Relaxed structures: P6/mmm YSi2(10-10) on Fddd Ag2SO4(011)

6 cells of YSi2(10-10) on 2 of Ag2SO4(011), with [1-210] along [01-1]; the film is strained by −0.4% and −3.2% in the plane and +1.7% along its normal. The learned potential PET-MAD placed the film on the substrate, for up to three pairs of terminations. DFT then relaxed up to 6 Å on each side of the interface, with the rest of the substrate held and the rest of the film rigid, and the same atoms of each slab alone.

The interface (40 Ag, 80 O, 20 S, 48 Si and 24 Y atoms), relaxed in r2SCAN+rVV10:
212
Lattice="0 8.098 0 -11.5486 0 0 0 0 48" pbc="T T F"
O -8.038 0.457 7.366
O -2.264 0.457 7.366
O -7.869 4.506 7.364
O -2.095 4.506 7.364
Ag -10.009 1.268 7.735
Ag -4.235 1.268 7.735
Ag -5.894 5.317 7.73
Ag -0.12 5.317 7.73
O -6.279 1.856 8.307
O -0.504 1.856 8.307
O -9.626 5.903 8.315
O -3.852 5.903 8.315
S -7.133 0.644 8.509
S -1.358 0.644 8.509
S -8.768 4.694 8.512
S -2.994 4.694 8.512
O -9.652 3.509 8.668
O -3.878 3.509 8.668
O -6.248 7.558 8.66
O -0.473 7.558 8.66
O -7.908 0.815 9.78
O -2.134 0.815 9.78
O -7.986 4.867 9.779
O -2.212 4.867 9.779
Ag -5.946 3.493 10.034
Ag -0.172 3.493 10.034
Ag -9.954 7.54 10.035
Ag -4.18 7.54 10.035
Ag -8.703 2.67 11.032
Ag -2.929 2.67 11.032
Ag -7.184 6.719 11.031
Ag -1.409 6.719 11.031
O -10.698 1.332 11.326
O -4.924 1.332 11.326
O -10.955 5.382 11.327
O -5.181 5.382 11.327
O -6.618 2.666 12.403
O -0.844 2.666 12.403
O -9.261 6.715 12.403
O -3.487 6.715 12.403
S -5.774 1.453 12.54
S 0 1.453 12.54
S -10.105 5.502 12.54
S -4.331 5.502 12.54
O -6.618 0.24 12.678
O -0.844 0.24 12.678
O -9.261 4.29 12.678
O -3.487 4.29 12.678
O -10.704 1.578 13.755
O -4.93 1.578 13.755
O -10.949 5.627 13.755
O -5.175 5.627 13.755
Ag -8.662 0.299 13.974
Ag -2.887 0.299 13.974
Ag -7.218 4.348 13.974
Ag -1.444 4.348 13.974
Ag -10.105 3.473 15.062
Ag -4.331 3.473 15.062
Ag -5.774 7.522 15.062
Ag 0 7.522 15.062
O -8.062 2.194 15.282
O -2.288 2.194 15.282
O -7.817 6.243 15.282
O -2.043 6.243 15.282
O -6.374 3.531 16.358
O -0.6 3.531 16.358
O -9.505 7.58 16.358
O -3.731 7.58 16.358
S -7.218 2.318 16.496
S -1.444 2.318 16.496
S -8.662 6.367 16.496
S -2.887 6.367 16.496
O -6.374 1.106 16.634
O -0.6 1.106 16.634
O -9.505 5.155 16.634
O -3.731 5.155 16.634
O -8.062 2.443 17.71
O -2.288 2.443 17.71
O -7.817 6.492 17.71
O -2.043 6.492 17.71
Ag -10.105 1.164 17.93
Ag -4.331 1.164 17.93
Ag -5.774 5.213 17.93
Ag 0 5.213 17.93
Ag -7.218 0.289 19.017
Ag -1.444 0.289 19.017
Ag -8.662 4.338 19.017
Ag -2.887 4.338 19.017
O -10.704 3.059 19.237
O -4.93 3.059 19.237
O -10.949 7.108 19.237
O -5.175 7.108 19.237
O -9.261 0.347 20.314
O -3.487 0.347 20.314
O -6.618 4.396 20.314
O -0.844 4.396 20.314
S -5.774 3.184 20.451
S 0 3.184 20.451
S -10.105 7.233 20.451
S -4.331 7.233 20.451
O -6.618 1.971 20.589
O -0.844 1.971 20.589
O -9.261 6.02 20.589
O -3.487 6.02 20.589
O -10.703 3.327 21.666
O -4.91 3.301 21.665
O -10.96 7.358 21.672
O -5.172 7.363 21.671
Ag -8.719 2.03 21.856
Ag -7.155 6.074 21.875
Ag -2.882 1.901 21.989
Ag -1.475 6.037 21.953
Ag -5.656 1.168 22.944
O -7.868 3.935 22.944
Ag -11.402 1.119 22.98
Ag -4.331 5.096 22.966
Ag -9.943 5.278 23
O -7.907 7.994 22.97
O -2.077 3.702 23.25
O -2.083 7.963 23.288
O -0.454 5.228 24.198
S -7.303 3.972 24.32
S -8.431 0.005 24.353
S -1.137 3.937 24.361
O -6.428 5.178 24.424
O -3.851 0.957 24.549
O -9.179 1.294 24.453
O -6.472 2.753 24.527
O -0.173 2.823 24.518
O -3.719 6.619 24.52
S -2.973 7.877 24.475
O -9.386 7 24.647
O -8.382 4.071 25.315
O -7.296 8.072 25.311
O -1.954 4.01 25.633
O -2.059 7.902 25.7
Ag -10.928 7.882 26.224
Ag -9.833 2.582 26.331
Ag -6.094 1.723 26.493
Ag -6.375 6.158 26.496
Si -10.962 5.803 27.606
Y -2.054 3.989 27.722
Si -0.117 1.838 27.819
Si -4.072 1.89 27.832
Si -4.25 5.917 27.76
Y -2.103 7.856 27.833
Si -8.419 5.865 27.888
Si -8.053 1.86 28
Y -6.054 3.915 29.043
Y -6.045 7.939 29.086
Y -9.927 3.775 29.299
Y -9.92 8.013 29.276
Si -0.545 5.907 29.723
Si -3.83 5.92 30.022
Si -0.648 1.838 30.063
Si -3.729 1.868 30.082
Si -7.903 1.875 30.248
Si -7.987 5.918 30.155
Si -0.4 7.862 31.35
Si -7.936 3.913 31.43
Si -4.106 3.914 31.374
Si -0.418 3.952 31.351
Si -7.944 7.928 31.432
Si -4.099 7.928 31.38
Y -9.93 1.874 32.61
Y -6.06 1.873 32.65
Y -9.927 5.919 32.601
Y -6.07 5.926 32.627
Y -2.24 5.916 32.646
Y -2.226 1.873 32.667
Si -7.995 3.9 33.704
Si -4.146 3.9 33.704
Si -0.296 3.9 33.704
Si -7.995 7.949 33.704
Si -4.146 7.949 33.704
Si -0.296 7.949 33.704
Si -7.995 1.875 34.912
Si -4.146 1.875 34.912
Si -0.296 1.875 34.912
Si -7.995 5.924 34.912
Si -4.146 5.924 34.912
Si -0.296 5.924 34.912
Y -9.92 3.9 36.032
Y -6.071 3.9 36.032
Y -2.221 3.9 36.032
Y -9.92 7.949 36.032
Y -6.071 7.949 36.032
Y -2.221 7.949 36.032
Si -7.994 1.873 37.242
Si -4.144 1.873 37.242
Si -0.295 1.873 37.242
Si -7.994 5.922 37.242
Si -4.144 5.922 37.242
Si -0.295 5.922 37.242
Si -7.994 3.898 38.461
Si -4.144 3.898 38.461
Si -0.295 3.898 38.461
Si -7.994 7.947 38.461
Si -4.144 7.947 38.461
Si -0.295 7.947 38.461
Y -9.918 1.875 39.656
Y -6.069 1.875 39.656
Y -2.22 1.875 39.656
Y -9.918 5.924 39.656
Y -6.069 5.924 39.656
Y -2.22 5.924 39.656
Si -7.995 3.897 40.748
Si -4.145 3.897 40.748
Si -0.296 3.897 40.748
Si -7.995 7.946 40.748
Si -4.145 7.946 40.748
Si -0.296 7.946 40.748

The strained slab of P6/mmm YSi2(10-10) alone (48 Si and 24 Y atoms), relaxed in r2SCAN+rVV10:
72
Lattice="0 8.098 0 -11.5486 0 0 0 0 25.92" pbc="T T F"
Si -7.91 1.887 6.567
Si -4.061 1.887 6.567
Si -0.211 1.887 6.567
Si -7.91 5.936 6.567
Si -4.061 5.936 6.567
Si -0.211 5.936 6.567
Y -9.835 3.911 7.699
Y -5.986 3.911 7.699
Y -2.136 3.911 7.699
Y -9.835 7.96 7.699
Y -5.986 7.96 7.699
Y -2.136 7.96 7.699
Si -7.911 1.887 8.84
Si -4.061 1.887 8.84
Si -0.212 1.887 8.84
Si -7.911 5.936 8.84
Si -4.061 5.936 8.84
Si -0.212 5.936 8.84
Si -7.91 3.911 10.053
Si -4.061 3.911 10.053
Si -0.211 3.911 10.053
Si -7.91 7.96 10.053
Si -4.061 7.96 10.053
Si -0.211 7.96 10.053
Y -9.835 1.887 11.257
Y -5.985 1.887 11.257
Y -2.136 1.887 11.257
Y -9.835 5.936 11.257
Y -5.985 5.936 11.257
Y -2.136 5.936 11.257
Si -7.91 3.911 12.356
Si -4.061 3.911 12.356
Si -0.211 3.911 12.356
Si -7.91 7.96 12.356
Si -4.061 7.96 12.356
Si -0.211 7.96 12.356
Si -7.91 1.886 13.564
Si -4.061 1.886 13.564
Si -0.211 1.886 13.564
Si -7.91 5.935 13.564
Si -4.061 5.935 13.564
Si -0.211 5.935 13.564
Y -9.835 3.911 14.684
Y -5.986 3.911 14.684
Y -2.136 3.911 14.684
Y -9.835 7.96 14.684
Y -5.986 7.96 14.684
Y -2.136 7.96 14.684
Si -7.909 1.884 15.893
Si -4.059 1.884 15.893
Si -0.21 1.884 15.893
Si -7.909 5.933 15.893
Si -4.059 5.933 15.893
Si -0.21 5.933 15.893
Si -7.909 3.91 17.113
Si -4.059 3.91 17.113
Si -0.21 3.91 17.113
Si -7.909 7.959 17.113
Si -4.059 7.959 17.113
Si -0.21 7.959 17.113
Y -9.834 1.886 18.308
Y -5.984 1.886 18.308
Y -2.135 1.886 18.308
Y -9.834 5.935 18.308
Y -5.984 5.935 18.308
Y -2.135 5.935 18.308
Si -7.91 3.908 19.4
Si -4.06 3.908 19.4
Si -0.211 3.908 19.4
Si -7.91 7.957 19.4
Si -4.06 7.957 19.4
Si -0.211 7.957 19.4
